Relaxed point defects in SrBi2Ta2O9 (Cmc21)

Each is one defect in a periodic cell, named by the atoms that it adds and removes. Nearby atoms may have rearranged, and its site needn't be the most stable one. Unless it was free, the lattice is the bulk crystal's, which may come from another functional.

Pb in place of one Bi atom (Bi15O72PbSr8Ta16, charge -1), loosely relaxed in r2SCAN:
112
Lattice="0 0 -11.1155 0 11.1052 -5.5578 12.5679 -2.7763 0" pbc="T T T"
O 10.461 8.41 -15.521
O 1.69 8.384 -15.396
O 6.298 8.393 -15.126
O 12.552 3.928 -14.092
O 8.619 4.555 -14.108
O 3.946 7.297 -14.113
Ta 10.465 4.182 -14.008
Ta 2.098 6.961 -14.011
Sr 0.001 9.737 -13.978
Bi 5.063 9.565 -13.567
Bi 5.041 4.002 -13.537
Bi 7.553 6.764 -13.53
O 10.448 2.691 -12.744
O 2.054 5.482 -12.749
O 10.474 8.241 -12.745
O 1.71 2.727 -12.606
O 10.873 5.494 -12.613
O 1.697 8.274 -12.615
O 6.343 2.733 -12.376
O 6.309 8.249 -12.351
O 6.271 5.482 -12.337
O 3.959 3.938 -11.379
O 8.612 1.008 -11.312
O 12.554 1.624 -11.288
O 8.621 6.582 -11.344
O 3.947 9.343 -11.316
O -0.001 9.952 -11.29
Sr 0.01 1.392 -11.193
Ta 10.464 1.38 -11.224
Ta 2.116 4.172 -11.23
Sr 0.002 6.931 -11.2
Ta 10.463 6.926 -11.226
Ta 2.105 9.706 -11.223
Pb 4.883 1.46 -10.835
Bi 7.487 4.272 -10.754
Bi 5.043 7.12 -10.773
Bi 7.55 -1.223 -10.745
O 10.444 2.859 -9.958
O 2.084 5.64 -9.957
O 10.472 8.406 -9.96
O 2.123 0.073 -9.935
O 10.863 0.055 -9.835
O 1.754 2.83 -9.835
O 10.865 5.602 -9.837
O 1.691 8.38 -9.835
O 6.257 5.641 -9.571
O 6.306 8.422 -9.564
O 6.277 0.013 -9.514
O 6.32 2.854 -9.51
O 3.946 7.311 -8.557
O 12.565 -1.62 -8.531
O 8.627 -1.032 -8.543
O 12.561 3.92 -8.514
O 8.62 4.552 -8.523
Ta 10.473 -1.374 -8.444
Ta 2.116 1.408 -8.424
O 3.943 1.769 -8.356
Sr 0.003 4.175 -8.427
Ta 10.462 4.18 -8.443
Ta 2.101 6.959 -8.443
Sr 0.001 9.731 -8.424
Bi 7.496 1.228 -8.04
Bi 5.037 3.947 -8.017
Bi 7.537 6.74 -7.987
Bi 5.051 9.536 -7.984
O 2.08 -0.088 -7.173
O 10.449 2.689 -7.185
O 2.108 5.466 -7.186
O 10.456 8.243 -7.191
O 10.87 -0.057 -7.052
O 10.88 5.499 -7.055
O 1.696 8.275 -7.054
O 1.654 2.728 -7.047
O 6.259 -0.077 -6.776
O 6.306 2.681 -6.77
O 6.273 5.438 -6.786
O 6.291 8.205 -6.786
O 3.935 3.771 -5.759
O 8.623 6.565 -5.783
O 3.947 9.318 -5.77
O 8.618 0.997 -5.744
Ta 10.457 1.377 -5.668
O 12.558 1.645 -5.732
Ta 2.096 4.153 -5.669
Ta 10.466 6.935 -5.672
Ta 2.107 9.715 -5.663
O 0.007 9.973 -5.743
Sr 12.566 -1.404 -5.639
Sr 12.565 4.158 -5.644
Bi 7.545 -1.191 -5.205
Bi 5.032 1.562 -5.22
Bi 7.537 4.322 -5.213
Bi 5.037 7.09 -5.207
O 2.111 0.078 -4.393
O 10.442 2.859 -4.402
O 2.102 5.634 -4.404
O 10.882 0.052 -4.279
O 1.688 2.829 -4.275
O 10.868 5.611 -4.283
O 6.264 0.094 -4.003
O 6.308 2.859 -4.023
O 6.282 5.635 -4.01
O 8.627 -1.02 -3.018
O 3.952 1.777 -2.997
Ta 10.468 -1.372 -2.892
O 0.006 1.148 -2.95
Ta 2.109 1.409 -2.887
Sr -0.001 4.181 -2.864
Bi 7.537 1.233 -2.421
O 2.119 -0.08 -1.621
O 10.861 -0.058 -1.496
O 6.324 -0.142 -1.257

Pb in place of one Bi atom (Bi15O72PbSr8Ta16, charge +1), loosely relaxed in r2SCAN:
112
Lattice="0 0 -11.1155 0 11.1052 -5.5578 12.5679 -2.7763 0" pbc="T T T"
O 10.501 8.378 -15.523
O 1.671 8.338 -15.42
O 6.279 8.448 -15.091
O 8.618 4.528 -14.116
O 3.938 7.335 -14.143
Ta 10.465 4.168 -14.008
O 0.015 6.666 -14.036
Ta 2.089 6.931 -14.005
Sr 12.566 6.94 -14.002
Bi 5.006 4.018 -13.523
Bi 7.504 6.798 -13.509
Bi 4.991 9.577 -13.487
O 10.439 8.237 -12.761
O 10.451 2.675 -12.748
O 2.221 5.423 -12.75
O 1.649 2.701 -12.644
O 10.856 5.489 -12.628
O 1.706 8.254 -12.626
O 6.308 2.737 -12.298
O 6.238 5.489 -12.304
O 6.274 8.249 -12.32
O 8.598 1.008 -11.313
O 3.919 3.488 -11.325
O 0.038 4.414 -11.316
O 8.612 6.58 -11.316
O 3.95 9.328 -11.327
O 0.004 9.97 -11.336
Sr 12.541 -1.429 -11.232
Ta 10.436 1.361 -11.241
Ta 2.059 4.11 -11.237
Sr 12.556 4.15 -11.224
Ta 10.473 6.936 -11.241
Ta 2.092 9.703 -11.242
Bi 7.483 -1.189 -10.728
Pb 5.204 1.688 -10.701
Bi 7.61 4.436 -10.716
Bi 5.014 7.139 -10.746
O 1.998 0.02 -9.983
O 10.454 2.835 -9.971
O 2.199 5.586 -9.974
O 10.447 8.4 -9.966
O 10.881 0.029 -9.862
O 1.636 2.799 -9.859
O 10.886 5.594 -9.869
O 1.698 8.355 -9.868
O 6.234 0.141 -9.531
O 6.419 2.963 -9.453
O 6.268 5.683 -9.527
O 6.267 8.441 -9.541
O 3.947 1.658 -8.879
O 8.598 -1.044 -8.61
O 8.644 4.603 -8.574
O 0.011 6.66 -8.56
Ta 10.44 -1.385 -8.472
O 0.021 1.145 -8.481
Ta 2.074 1.37 -8.502
Ta 10.478 4.171 -8.465
Ta 2.09 6.931 -8.467
Sr 12.564 6.94 -8.451
O 3.94 7.365 -8.519
Sr 12.56 1.368 -8.426
Bi 5.089 4.082 -7.956
Bi 7.541 6.84 -7.953
Bi 7.538 1.262 -7.886
Bi 4.932 9.514 -7.948
O 2.178 -0.108 -7.224
O 10.438 2.686 -7.198
O 2.118 5.449 -7.198
O 10.425 8.23 -7.193
O 10.821 -0.069 -7.081
O 1.829 2.686 -7.091
O 10.88 5.473 -7.072
O 1.669 8.243 -7.084
O 6.253 -0.083 -6.753
O 6.287 5.49 -6.779
O 6.285 8.298 -6.768
O 6.276 2.697 -6.742
O 8.601 1.035 -5.752
O -0.001 4.347 -5.794
O 8.614 6.542 -5.763
O 12.548 7.152 -5.799
O 3.916 9.294 -5.775
Sr 12.565 -1.382 -5.671
Ta 10.463 1.367 -5.679
O 3.981 3.819 -5.703
Ta 2.127 4.139 -5.677
Sr 12.566 4.114 -5.658
Ta 10.473 6.905 -5.685
Ta 2.057 9.669 -5.689
Bi 7.509 -1.206 -5.156
Bi 4.985 7.153 -5.152
Bi 4.994 1.596 -5.139
Bi 7.543 4.374 -5.144
O 2.105 0.067 -4.42
O 10.497 2.836 -4.406
O 2.083 5.607 -4.406
O 10.846 0.031 -4.297
O 1.688 2.803 -4.313
O 10.883 5.572 -4.297
O 6.238 0.101 -3.959
O 6.244 5.654 -3.97
O 6.293 2.871 -3.936
O 12.552 -1.649 -2.972
O 8.593 -1.009 -2.961
O 3.927 1.796 -3
Ta 10.446 -1.383 -2.896
Ta 2.079 1.389 -2.898
Sr 12.553 1.374 -2.894
Bi 7.479 1.233 -2.41
O 2.126 -0.113 -1.654
O 10.864 -0.061 -1.509
O 6.082 0.065 -1.12

Pb in place of one Bi atom (Bi35O162PbSr18Ta36, atomic moments summing to 0.8 μB), relaxed in r2SCAN:
252
Lattice="12.5679 8.3289 0 12.5679 -8.3289 0 0 0 -16.6733" pbc="T T T"
Bi 7.531 -1.211 -16.3
Bi 17.596 -1.207 -16.302
Pb 5.06 1.6 -16.289
Bi 20.104 1.572 -16.3
Bi 17.592 4.343 -16.301
Bi 7.554 4.351 -16.284
O 10.455 -2.699 -15.522
O 14.688 -2.705 -15.523
O 2.098 0.072 -15.519
O 23.022 0.079 -15.52
O 10.447 2.856 -15.518
O 14.679 2.854 -15.52
O 10.87 -5.5 -15.4
O 14.254 -5.501 -15.401
O 10.869 0.054 -15.399
O 14.262 0.051 -15.4
O 10.873 5.607 -15.402
O 14.26 5.603 -15.402
O 6.295 -2.684 -15.108
O 18.843 -2.662 -15.105
O 6.264 0.073 -15.081
O 18.862 0.104 -15.107
O 18.835 2.874 -15.105
O 6.371 2.909 -15.042
O 12.567 -7.184 -14.082
O 12.568 -1.634 -14.086
O 8.619 -1.013 -14.116
O 16.514 -1.002 -14.111
O 3.945 1.768 -14.126
O 21.185 1.773 -14.11
O 12.567 3.921 -14.082
O 16.514 4.547 -14.115
O 8.631 4.577 -14.105
Ta 10.465 -6.926 -14.009
Ta 14.658 -6.929 -14.015
Sr 12.565 -4.151 -13.982
Ta 10.465 -1.375 -14.01
Ta 14.667 -1.375 -14.009
Sr 12.567 1.399 -13.987
Ta 10.472 4.182 -14.006
Ta 14.667 4.18 -14.009
Sr 12.569 6.952 -13.987
Bi 7.536 -4.333 -13.523
Bi 17.618 -4.325 -13.532
Bi 5.028 -1.55 -13.525
Bi 20.114 -1.547 -13.518
Bi 7.532 1.236 -13.516
Bi 17.592 1.22 -13.521
O 10.452 -2.858 -12.742
O 14.68 -2.857 -12.742
O 2.116 -0.077 -12.741
O 23.019 -0.08 -12.741
O 10.448 2.697 -12.741
O 14.682 2.695 -12.742
O 10.87 -5.608 -12.62
O 14.275 -5.61 -12.622
O 10.869 -0.056 -12.62
O 14.264 -0.057 -12.62
O 10.878 5.499 -12.617
O 14.266 5.499 -12.619
O 6.299 -2.862 -12.329
O 18.845 -2.864 -12.33
O 6.26 -0.083 -12.32
O 18.863 -0.086 -12.326
O 6.298 2.688 -12.307
O 18.833 2.69 -12.328
O 8.618 -4.547 -11.333
O 16.518 -4.544 -11.32
O 12.567 -3.924 -11.305
O 3.947 -1.77 -11.326
O 21.189 -1.769 -11.33
O 8.618 1.01 -11.324
O 16.514 1.005 -11.331
O 12.567 1.632 -11.305
O 12.569 7.188 -11.302
Sr 12.569 -6.947 -11.207
Ta 10.466 -4.176 -11.231
Ta 14.674 -4.175 -11.23
Sr 12.567 -1.399 -11.208
Ta 10.467 1.377 -11.229
Ta 14.666 1.377 -11.231
Sr 12.569 4.155 -11.206
Ta 10.469 6.93 -11.229
Ta 14.668 6.931 -11.229
Bi 7.534 -1.204 -10.746
Bi 17.596 -1.209 -10.743
Bi 5.024 1.57 -10.739
Bi 20.104 1.569 -10.743
Bi 7.54 4.343 -10.738
Bi 17.596 4.347 -10.745
O 10.453 -2.698 -9.963
O 14.681 -2.696 -9.962
O 2.115 0.079 -9.96
O 23.022 0.079 -9.961
O 10.454 2.855 -9.961
O 14.681 2.855 -9.962
O 10.869 -5.5 -9.841
O 14.265 -5.5 -9.841
O 10.872 0.053 -9.841
O 14.262 0.053 -9.841
O 10.872 5.606 -9.84
O 14.264 5.606 -9.841
O 6.297 -2.679 -9.55
O 18.836 -2.68 -9.549
O 6.267 0.098 -9.544
O 18.864 0.097 -9.547
O 6.299 2.873 -9.541
O 18.834 2.873 -9.549
O 8.618 -1.002 -8.553
O 16.514 -1.003 -8.553
O 21.185 1.774 -8.553
O 16.515 4.55 -8.551
O 12.567 -7.184 -8.524
Ta 10.466 -6.926 -8.452
Ta 14.666 -6.925 -8.451
O 12.566 -1.633 -8.524
Ta 10.466 -1.374 -8.452
Ta 14.666 -1.374 -8.451
O 3.947 1.775 -8.545
O 12.567 3.92 -8.523
Ta 10.467 4.179 -8.451
Ta 14.667 4.179 -8.451
O 8.619 4.551 -8.55
Sr 12.567 -4.153 -8.431
Sr 12.567 1.399 -8.429
Sr 12.567 6.953 -8.429
Bi 7.536 -4.336 -7.965
Bi 17.594 -4.336 -7.964
Bi 5.027 -1.561 -7.965
Bi 20.105 -1.559 -7.964
Bi 7.538 1.215 -7.962
Bi 17.594 1.215 -7.964
O 10.45 -2.857 -7.185
O 14.681 -2.857 -7.184
O 2.113 -0.081 -7.184
O 23.018 -0.08 -7.183
O 10.451 2.695 -7.183
O 14.682 2.694 -7.184
O 10.869 -5.607 -7.063
O 14.262 -5.607 -7.061
O 10.87 -0.056 -7.061
O 14.263 -0.056 -7.061
O 10.87 5.498 -7.062
O 14.264 5.497 -7.061
O 6.297 -2.867 -6.77
O 18.835 -2.866 -6.769
O 6.266 -0.09 -6.768
O 18.864 -0.091 -6.769
O 6.297 2.687 -6.769
O 18.834 2.686 -6.77
O 8.616 -4.547 -5.775
O 16.514 -4.548 -5.772
O 3.946 -1.771 -5.774
O 21.184 -1.772 -5.775
O 8.617 1.004 -5.771
O 16.514 1.004 -5.773
Sr 12.565 -6.949 -5.651
Ta 10.465 -4.175 -5.674
Ta 14.666 -4.176 -5.672
O 12.565 -3.92 -5.747
Ta 10.466 1.376 -5.673
Ta 14.666 1.376 -5.672
O 12.566 1.631 -5.745
Sr 12.566 4.155 -5.65
Ta 10.465 6.929 -5.673
Ta 14.666 6.93 -5.673
O 12.566 7.185 -5.746
Sr 12.566 -1.398 -5.65
Bi 7.533 -1.211 -5.184
Bi 17.595 -1.209 -5.185
Bi 5.027 1.567 -5.187
Bi 20.104 1.567 -5.184
Bi 7.538 4.343 -5.186
Bi 17.592 4.342 -5.187
O 10.452 -2.698 -4.405
O 14.68 -2.698 -4.404
O 2.113 0.079 -4.405
O 23.017 0.078 -4.405
O 10.45 2.853 -4.404
O 14.68 2.855 -4.405
O 10.868 -5.5 -4.286
O 14.26 -5.5 -4.286
O 10.871 0.052 -4.283
O 14.263 0.052 -4.282
O 10.868 5.605 -4.285
O 14.262 5.605 -4.284
O 6.291 -2.681 -3.992
O 18.832 -2.685 -3.99
O 6.266 0.096 -3.99
O 18.863 0.095 -3.989
O 6.298 2.87 -3.994
O 18.833 2.873 -3.991
O 12.565 -7.186 -2.97
O 12.568 -1.635 -2.963
O 8.618 -1.007 -2.995
O 16.515 -1.004 -2.994
O 3.944 1.782 -3.005
O 21.185 1.776 -2.997
O 12.564 3.919 -2.968
O 8.616 4.55 -2.997
O 16.512 4.551 -2.994
Ta 10.465 -6.926 -2.895
Ta 14.667 -6.926 -2.895
Sr 12.564 -4.153 -2.877
Ta 10.466 -1.375 -2.893
Ta 14.667 -1.374 -2.892
Sr 12.565 1.398 -2.871
Ta 10.463 4.178 -2.894
Ta 14.663 4.178 -2.894
Sr 12.565 6.952 -2.874
Bi 7.535 -4.333 -2.408
Bi 17.598 -4.335 -2.416
Bi 5.016 -1.564 -2.407
Bi 20.102 -1.562 -2.401
Bi 7.532 1.21 -2.408
Bi 17.593 1.218 -2.405
O 10.453 -2.858 -1.626
O 14.695 -2.862 -1.624
O 2.115 -0.082 -1.629
O 23.02 -0.078 -1.626
O 10.446 2.695 -1.626
O 14.678 2.694 -1.627
O 10.869 -5.606 -1.506
O 14.251 -5.608 -1.508
O 10.866 -0.055 -1.503
O 14.262 -0.058 -1.503
O 10.865 5.497 -1.505
O 14.258 5.496 -1.506
O 6.294 -2.864 -1.215
O 18.829 -2.862 -1.207
O 6.256 -0.09 -1.213
O 18.866 -0.085 -1.21
O 6.319 2.707 -1.228
O 18.834 2.689 -1.214
O 16.508 -4.586 -0.219
O 8.616 -4.544 -0.218
O 12.57 -3.92 -0.19
O 3.942 -1.784 -0.22
O 21.185 -1.761 -0.215
O 8.614 1.003 -0.214
O 16.514 1.009 -0.218
O 12.564 1.632 -0.189
O 12.564 7.184 -0.195
Sr 12.56 -6.954 -0.096
Ta 10.464 -4.177 -0.115
Ta 14.652 -4.182 -0.116
Sr 12.566 -1.395 -0.091
Ta 10.462 1.378 -0.114
Ta 14.665 1.377 -0.114
Sr 12.564 4.154 -0.093
Ta 10.468 6.931 -0.116
Ta 14.665 6.929 -0.117
